Relaxed structures from a DFT study of Ni(PF3)4 adsorbed on Ni/Si-terminated NiSi(111) precovered with 2.6 H per nm²

They can include metastable forms and reference structures, such as a clean host or a free molecule. Learned potentials proposed many of the starting structures, and made any amorphous part.

A slab (F12H4Ni57P4Si64), relaxed in rev-vdW-DF2 with the first 68 atoms held:
141
Lattice="12.7812 0 0 -2.3901 12.0786 0 0 0 30" pbc="T T F"
Si 12.391 1.375 6
Si 5.402 4.395 6
Si 11.195 7.415 6
Si 4.207 10.434 6
Ni 7.761 0.351 6.214
Ni 0.773 3.371 6.214
Ni 6.566 6.391 6.214
Ni -0.422 9.41 6.214
Si 2.795 2.331 6.349
Si 8.588 5.351 6.349
Si 1.6 8.37 6.349
Si 7.393 11.39 6.349
Si 8.068 2.721 6.425
Si 1.08 5.741 6.425
Si 6.873 8.76 6.425
Si -0.115 11.78 6.425
Ni 10.09 1.681 6.56
Ni 3.102 4.701 6.56
Ni 8.895 7.721 6.56
Ni 1.907 10.74 6.56
Si 5.46 0.657 6.774
Si 11.253 3.677 6.774
Si 4.265 6.697 6.774
Si 10.058 9.716 6.774
Ni 4.741 2.824 7.511
Ni 10.534 5.844 7.511
Ni 3.546 8.863 7.511
Ni 9.339 11.883 7.511
Ni 1.213 1.257 7.78
Ni 7.007 4.277 7.78
Ni 0.018 7.296 7.78
Ni 5.811 10.316 7.78
Si 7.483 0.404 8.517
Si 0.494 3.424 8.517
Si 6.288 6.443 8.517
Si -0.701 9.463 8.517
Ni 8.646 2.4 8.731
Ni 1.658 5.42 8.731
Ni 7.451 8.439 8.731
Ni 0.463 11.459 8.731
Si 10.668 1.36 8.866
Si 3.16 1.75 8.942
Si 3.68 4.379 8.866
Si 8.953 4.77 8.942
Si 9.473 7.399 8.866
Si 1.965 7.789 8.942
Si 2.485 10.419 8.866
Si 7.758 10.809 8.942
Ni 5.182 0.71 9.077
Ni 10.975 3.73 9.077
Ni 3.987 6.749 9.077
Ni 9.78 9.769 9.077
Si 6.345 2.706 9.291
Si -0.643 5.725 9.291
Si 5.15 8.745 9.291
Si -1.838 11.765 9.291
Ni -0.167 1.853 10.028
Ni 5.627 4.873 10.028
Ni -1.362 7.892 10.028
Ni 4.432 10.912 10.028
Ni 9.087 0.286 10.296
Ni 2.099 3.305 10.296
Ni 7.892 6.325 10.296
Ni 0.903 9.345 10.296
Si 8.368 2.453 11.033
Si 1.38 5.472 11.033
Si 7.173 8.492 11.033
Si 0.185 11.512 11.033
Ni 3.723 1.444 11.264
Ni 9.514 4.465 11.264
Ni 2.527 7.484 11.261
Ni 8.32 10.503 11.264
Si 5.744 0.37 11.43
Si 11.534 3.39 11.427
Si 4.55 6.412 11.427
Si 10.342 9.43 11.43
Si 11.023 0.788 11.466
Si 4.036 3.809 11.461
Si 9.828 6.828 11.465
Si 2.84 9.847 11.466
Ni 6.056 2.741 11.582
Ni -0.934 5.762 11.582
Ni 4.861 8.782 11.584
Ni -2.128 11.8 11.583
Si 1.437 1.716 11.759
Si 7.228 4.738 11.762
Si 0.24 7.757 11.761
Si 6.033 10.777 11.762
Ni 7.685 0.881 12.577
Ni 0.694 3.9 12.572
Ni 6.49 6.921 12.577
Ni -0.498 9.94 12.579
Ni 9.926 2.344 12.836
Ni 2.939 5.366 12.833
Ni 8.732 8.384 12.836
Ni 1.745 11.402 12.838
Ni 11.485 0.429 13.679
Si 3.364 1.368 13.665
Ni 4.498 3.448 13.671
Si 9.155 4.391 13.664
Ni 10.288 6.469 13.678
Si 2.168 7.412 13.659
Ni 3.302 9.489 13.679
Si 7.961 10.431 13.664
Ni 1.022 1.58 13.922
Si 6.436 2.325 13.948
Ni 6.815 4.599 13.925
Si -0.558 5.342 13.945
Ni -0.173 7.617 13.923
Si 5.238 8.364 13.95
Ni 5.621 10.639 13.925
Si -1.748 11.384 13.949
Si 11.867 2.799 13.998
Si 4.879 5.82 13.997
Si 10.673 8.838 14.003
Si 3.685 11.859 14.004
Si 2.279 3.592 14.248
Si 9.265 0.578 14.27
Si 8.069 6.618 14.271
Si 1.081 9.634 14.272
H 8.997 0.882 15.72
H 2.021 3.903 15.703
H 7.799 6.919 15.721
H 0.815 9.932 15.723
F 2.785 6.598 16.934
F 4.394 2.244 17.21
F 0.47 6.151 17.308
F 1.323 1.416 17.393
F 5.173 4.491 17.434
F -0.385 3.081 17.506
P 1.857 5.946 18.036
P 4.246 3.466 18.2
P 0.907 2.64 18.3
Ni 2.343 4.072 18.84
F 1.776 7.192 19.006
F 5.295 2.993 19.283
F 0.186 1.823 19.446
P 2.364 4.237 20.933
F 3.274 5.333 21.611
F 1.019 4.561 21.692
F 2.818 2.999 21.799

A slab (F12H4Ni57P4Si64), relaxed in rev-vdW-DF2 with the first 68 atoms held:
141
Lattice="12.7812 0 0 -2.3901 12.0786 0 0 0 30" pbc="T T F"
Si 12.391 1.375 6
Si 5.402 4.395 6
Si 11.195 7.415 6
Si 4.207 10.434 6
Ni 7.761 0.351 6.214
Ni 0.773 3.371 6.214
Ni 6.566 6.391 6.214
Ni -0.422 9.41 6.214
Si 2.795 2.331 6.349
Si 8.588 5.351 6.349
Si 1.6 8.37 6.349
Si 7.393 11.39 6.349
Si 8.068 2.721 6.425
Si 1.08 5.741 6.425
Si 6.873 8.76 6.425
Si -0.115 11.78 6.425
Ni 10.09 1.681 6.56
Ni 3.102 4.701 6.56
Ni 8.895 7.721 6.56
Ni 1.907 10.74 6.56
Si 5.46 0.657 6.774
Si 11.253 3.677 6.774
Si 4.265 6.697 6.774
Si 10.058 9.716 6.774
Ni 4.741 2.824 7.511
Ni 10.534 5.844 7.511
Ni 3.546 8.863 7.511
Ni 9.339 11.883 7.511
Ni 1.213 1.257 7.78
Ni 7.007 4.277 7.78
Ni 0.018 7.296 7.78
Ni 5.811 10.316 7.78
Si 7.483 0.404 8.517
Si 0.494 3.424 8.517
Si 6.288 6.443 8.517
Si -0.701 9.463 8.517
Ni 8.646 2.4 8.731
Ni 1.658 5.42 8.731
Ni 7.451 8.439 8.731
Ni 0.463 11.459 8.731
Si 10.668 1.36 8.866
Si 3.16 1.75 8.942
Si 3.68 4.379 8.866
Si 8.953 4.77 8.942
Si 9.473 7.399 8.866
Si 1.965 7.789 8.942
Si 2.485 10.419 8.866
Si 7.758 10.809 8.942
Ni 5.182 0.71 9.077
Ni 10.975 3.73 9.077
Ni 3.987 6.749 9.077
Ni 9.78 9.769 9.077
Si 6.345 2.706 9.291
Si -0.643 5.725 9.291
Si 5.15 8.745 9.291
Si -1.838 11.765 9.291
Ni -0.167 1.853 10.028
Ni 5.627 4.873 10.028
Ni -1.362 7.892 10.028
Ni 4.432 10.912 10.028
Ni 9.087 0.286 10.296
Ni 2.099 3.305 10.296
Ni 7.892 6.325 10.296
Ni 0.903 9.345 10.296
Si 8.368 2.453 11.033
Si 1.38 5.472 11.033
Si 7.173 8.492 11.033
Si 0.185 11.512 11.033
Ni 3.722 1.445 11.264
Ni 9.515 4.464 11.264
Ni 2.528 7.483 11.262
Ni 8.319 10.504 11.264
Si 5.744 0.372 11.427
Si 11.537 3.39 11.43
Si 4.549 6.41 11.43
Si 10.338 9.429 11.426
Si 11.023 0.789 11.465
Si 4.035 3.808 11.466
Si 9.828 6.827 11.465
Si 2.841 9.848 11.463
Ni 6.056 2.742 11.584
Ni -0.933 5.761 11.583
Ni 4.861 8.781 11.584
Ni -2.129 11.801 11.581
Si 1.435 1.718 11.761
Si 7.228 4.738 11.762
Si 0.242 7.755 11.757
Si 6.033 10.777 11.761
Ni 7.686 0.881 12.577
Ni 0.697 3.9 12.578
Ni 6.489 6.921 12.579
Ni -0.501 9.939 12.568
Ni 9.927 2.344 12.837
Ni 2.94 5.362 12.837
Ni 8.731 8.383 12.835
Ni 1.744 11.405 12.835
Ni 11.484 0.428 13.677
Si 3.362 1.371 13.665
Ni 4.495 3.448 13.679
Si 9.155 4.391 13.663
Ni 10.289 6.467 13.678
Si 2.169 7.407 13.661
Ni 3.301 9.488 13.675
Si 7.96 10.43 13.665
Ni 1.022 1.579 13.924
Si 6.434 2.324 13.95
Ni 6.815 4.599 13.925
Si -0.556 5.341 13.949
Ni -0.175 7.616 13.918
Ni 5.62 10.637 13.924
Si -1.748 11.383 13.941
Si 11.868 2.798 14.003
Si 4.879 5.819 14.004
Si 5.237 8.363 13.951
Si 10.672 8.837 13.995
Si 3.687 11.859 13.993
Si 1.079 9.628 14.246
Si 9.265 0.577 14.27
Si 2.275 3.596 14.272
Si 8.069 6.617 14.271
H 8.995 0.877 15.72
H 2.007 3.901 15.722
H 7.804 6.921 15.721
H 0.799 9.923 15.7
F 3.624 0.411 17.079
F 2.67 7.994 17.2
F 0.473 7.079 17.352
F 3.196 11.162 17.354
F -1.74 11.367 17.419
F 10.722 9.005 17.489
P 1.849 11.47 18.118
P 1.421 8.042 18.168
P -1.319 10.133 18.31
Ni 0.69 9.885 18.857
F 4.81 0.452 19.142
F 1.934 6.99 19.23
F 10.383 10.313 19.45
P 0.813 9.895 20.953
F 2.227 9.774 21.643
F 0.068 8.771 21.771
F 0.279 11.146 21.752

A slab (F12H4Ni57P4Si64), relaxed in rev-vdW-DF2 with the first 68 atoms held:
141
Lattice="12.7812 0 0 -2.3901 12.0786 0 0 0 30" pbc="T T F"
Si 12.391 1.375 6
Si 5.402 4.395 6
Si 11.195 7.415 6
Si 4.207 10.434 6
Ni 7.761 0.351 6.214
Ni 0.773 3.371 6.214
Ni 6.566 6.391 6.214
Ni -0.422 9.41 6.214
Si 2.795 2.331 6.349
Si 8.588 5.351 6.349
Si 1.6 8.37 6.349
Si 7.393 11.39 6.349
Si 8.068 2.721 6.425
Si 1.08 5.741 6.425
Si 6.873 8.76 6.425
Si -0.115 11.78 6.425
Ni 10.09 1.681 6.56
Ni 3.102 4.701 6.56
Ni 8.895 7.721 6.56
Ni 1.907 10.74 6.56
Si 5.46 0.657 6.774
Si 11.253 3.677 6.774
Si 4.265 6.697 6.774
Si 10.058 9.716 6.774
Ni 4.741 2.824 7.511
Ni 10.534 5.844 7.511
Ni 3.546 8.863 7.511
Ni 9.339 11.883 7.511
Ni 1.213 1.257 7.78
Ni 7.007 4.277 7.78
Ni 0.018 7.296 7.78
Ni 5.811 10.316 7.78
Si 7.483 0.404 8.517
Si 0.494 3.424 8.517
Si 6.288 6.443 8.517
Si -0.701 9.463 8.517
Ni 8.646 2.4 8.731
Ni 1.658 5.42 8.731
Ni 7.451 8.439 8.731
Ni 0.463 11.459 8.731
Si 10.668 1.36 8.866
Si 3.16 1.75 8.942
Si 3.68 4.379 8.866
Si 8.953 4.77 8.942
Si 9.473 7.399 8.866
Si 1.965 7.789 8.942
Si 2.485 10.419 8.866
Si 7.758 10.809 8.942
Ni 5.182 0.71 9.077
Ni 10.975 3.73 9.077
Ni 3.987 6.749 9.077
Ni 9.78 9.769 9.077
Si 6.345 2.706 9.291
Si -0.643 5.725 9.291
Si 5.15 8.745 9.291
Si -1.838 11.765 9.291
Ni -0.167 1.853 10.028
Ni 5.627 4.873 10.028
Ni -1.362 7.892 10.028
Ni 4.432 10.912 10.028
Ni 9.087 0.286 10.296
Ni 2.099 3.305 10.296
Ni 7.892 6.325 10.296
Ni 0.903 9.345 10.296
Si 8.368 2.453 11.033
Si 1.38 5.472 11.033
Si 7.173 8.492 11.033
Si 0.185 11.512 11.033
Ni 3.721 1.445 11.264
Ni 9.515 4.464 11.262
Ni 2.527 7.484 11.264
Ni 8.321 10.503 11.263
Si 5.741 0.37 11.427
Si 11.538 3.392 11.427
Si 4.549 6.41 11.43
Si 10.342 9.429 11.43
Si 11.024 0.789 11.461
Si 4.035 3.809 11.465
Si 9.829 6.827 11.466
Si 2.84 9.847 11.466
Ni 6.055 2.742 11.582
Ni -0.932 5.762 11.584
Ni 4.86 8.781 11.583
Ni -2.127 11.8 11.582
Si 1.435 1.718 11.761
Si 7.229 4.737 11.761
Si 0.24 7.757 11.762
Si 6.035 10.775 11.758
Ni 7.682 0.88 12.572
Ni 0.697 3.901 12.577
Ni 6.49 6.919 12.578
Ni -0.498 9.939 12.577
Ni 9.927 2.345 12.834
Ni 2.939 5.364 12.836
Ni 8.733 8.381 12.837
Ni 1.743 11.402 12.836
Ni 11.486 0.427 13.671
Si 3.361 1.371 13.664
Ni 4.495 3.448 13.678
Si 9.157 4.391 13.661
Ni 10.289 6.468 13.679
Si 2.167 7.411 13.664
Ni 3.302 9.487 13.679
Si 7.963 10.425 13.664
Ni 1.021 1.579 13.924
Si 6.431 2.322 13.945
Ni 6.815 4.597 13.923
Si -0.556 5.343 13.95
Ni -0.173 7.618 13.925
Si 5.239 8.362 13.948
Ni 5.619 10.636 13.919
Si -1.747 11.383 13.947
Si 11.867 2.799 13.998
Si 4.88 5.817 14.002
Si 10.673 8.839 14.003
Si 3.683 11.857 13.996
Si 9.267 0.568 14.247
Si 2.275 3.597 14.27
Si 8.069 6.614 14.271
Si 1.081 9.636 14.27
H 9.008 0.868 15.704
H 2.005 3.897 15.72
H 7.801 6.914 15.722
H 0.814 9.94 15.72
F 9.78 3.474 16.962
F 8.991 11.174 17.198
F 7.466 3.023 17.335
F 12.159 1.343 17.409
F 5.926 10.366 17.359
F 4.216 12.025 17.504
P 8.854 2.808 18.057
P 11.239 0.321 18.185
P 5.512 11.576 18.286
Ni 9.339 0.923 18.838
F 8.776 4.041 19.043
F 9.907 11.931 19.261
F 4.799 10.741 19.423
P 9.367 1.06 20.933
F 10.343 2.088 21.626
F 8.045 1.457 21.696
F 7.353 11.863 21.782

A slab (F12H4Ni57P4Si64), relaxed in rev-vdW-DF2 with the first 68 atoms held:
141
Lattice="12.7812 0 0 -2.3901 12.0786 0 0 0 30" pbc="T T F"
Si 12.391 1.375 6
Si 5.402 4.395 6
Si 11.195 7.415 6
Si 4.207 10.434 6
Ni 7.761 0.351 6.214
Ni 0.773 3.371 6.214
Ni 6.566 6.391 6.214
Ni -0.422 9.41 6.214
Si 2.795 2.331 6.349
Si 8.588 5.351 6.349
Si 1.6 8.37 6.349
Si 7.393 11.39 6.349
Si 8.068 2.721 6.425
Si 1.08 5.741 6.425
Si 6.873 8.76 6.425
Si -0.115 11.78 6.425
Ni 10.09 1.681 6.56
Ni 3.102 4.701 6.56
Ni 8.895 7.721 6.56
Ni 1.907 10.74 6.56
Si 5.46 0.657 6.774
Si 11.253 3.677 6.774
Si 4.265 6.697 6.774
Si 10.058 9.716 6.774
Ni 4.741 2.824 7.511
Ni 10.534 5.844 7.511
Ni 3.546 8.863 7.511
Ni 9.339 11.883 7.511
Ni 1.213 1.257 7.78
Ni 7.007 4.277 7.78
Ni 0.018 7.296 7.78
Ni 5.811 10.316 7.78
Si 7.483 0.404 8.517
Si 0.494 3.424 8.517
Si 6.288 6.443 8.517
Si -0.701 9.463 8.517
Ni 8.646 2.4 8.731
Ni 1.658 5.42 8.731
Ni 7.451 8.439 8.731
Ni 0.463 11.459 8.731
Si 10.668 1.36 8.866
Si 3.16 1.75 8.942
Si 3.68 4.379 8.866
Si 8.953 4.77 8.942
Si 9.473 7.399 8.866
Si 1.965 7.789 8.942
Si 2.485 10.419 8.866
Si 7.758 10.809 8.942
Ni 5.182 0.71 9.077
Ni 10.975 3.73 9.077
Ni 3.987 6.749 9.077
Ni 9.78 9.769 9.077
Si 6.345 2.706 9.291
Si -0.643 5.725 9.291
Si 5.15 8.745 9.291
Si -1.838 11.765 9.291
Ni -0.167 1.853 10.028
Ni 5.627 4.873 10.028
Ni -1.362 7.892 10.028
Ni 4.432 10.912 10.028
Ni 9.087 0.286 10.296
Ni 2.099 3.305 10.296
Ni 7.892 6.325 10.296
Ni 0.903 9.345 10.296
Si 8.368 2.453 11.033
Si 1.38 5.472 11.033
Si 7.173 8.492 11.033
Si 0.185 11.512 11.033
Ni 3.723 1.444 11.262
Ni 9.515 4.465 11.264
Ni 2.527 7.484 11.263
Ni 8.32 10.503 11.264
Si 5.744 0.37 11.43
Si 11.535 3.39 11.426
Si 4.55 6.412 11.426
Si 10.342 9.43 11.43
Si 11.024 0.788 11.465
Si 4.036 3.809 11.463
Si 9.828 6.828 11.466
Si 2.84 9.847 11.467
Ni 6.056 2.741 11.583
Ni -0.933 5.762 11.582
Ni 4.861 8.782 11.584
Ni -2.128 11.8 11.583
Si 1.436 1.717 11.758
Si 7.229 4.737 11.761
Si 0.24 7.757 11.761
Si 6.033 10.777 11.762
Ni 7.685 0.881 12.578
Ni 0.694 3.901 12.573
Ni 6.491 6.921 12.577
Ni -0.498 9.941 12.579
Ni 9.926 2.343 12.835
Ni 2.939 5.366 12.835
Ni 8.732 8.383 12.836
Ni 1.745 11.402 12.837
Ni 11.485 0.429 13.677
Si 3.364 1.368 13.661
Ni 4.498 3.448 13.674
Si 9.156 4.391 13.664
Ni 10.289 6.469 13.678
Si 2.167 7.412 13.662
Ni 3.301 9.488 13.68
Si 7.961 10.431 13.663
Ni 1.02 1.581 13.92
Ni 6.817 4.598 13.924
Si -0.553 5.347 13.945
Ni -0.174 7.621 13.924
Si 5.238 8.364 13.949
Ni 5.62 10.638 13.925
Si 6.436 2.324 13.95
Si 11.865 2.8 13.994
Si 4.883 5.818 13.991
Si 10.672 8.839 14.002
Si -1.747 11.385 13.95
Si 3.685 11.859 14.004
Si 2.279 3.59 14.248
Si 9.265 0.578 14.27
Si 8.07 6.616 14.27
Si 1.081 9.636 14.273
H 8.999 0.882 15.72
H 2.021 3.89 15.706
H 7.8 6.917 15.72
H 0.814 9.939 15.723
F 2.006 6.585 17.034
F 2.823 1.274 17.23
F 4.727 2.707 17.322
F 4.262 5.858 17.298
F -0.181 2.349 17.505
F -0.55 4.705 17.458
P 2.89 5.795 18.079
P 3.433 2.39 18.168
P 0.218 3.635 18.33
Ni 2.223 3.963 18.852
F 3.157 6.99 19.078
F 4.098 1.432 19.234
F 11.93 3.492 19.485
P 2.359 4.04 20.946
F 3.776 4.193 21.623
F 1.614 5.194 21.722
F 1.834 2.821 21.798
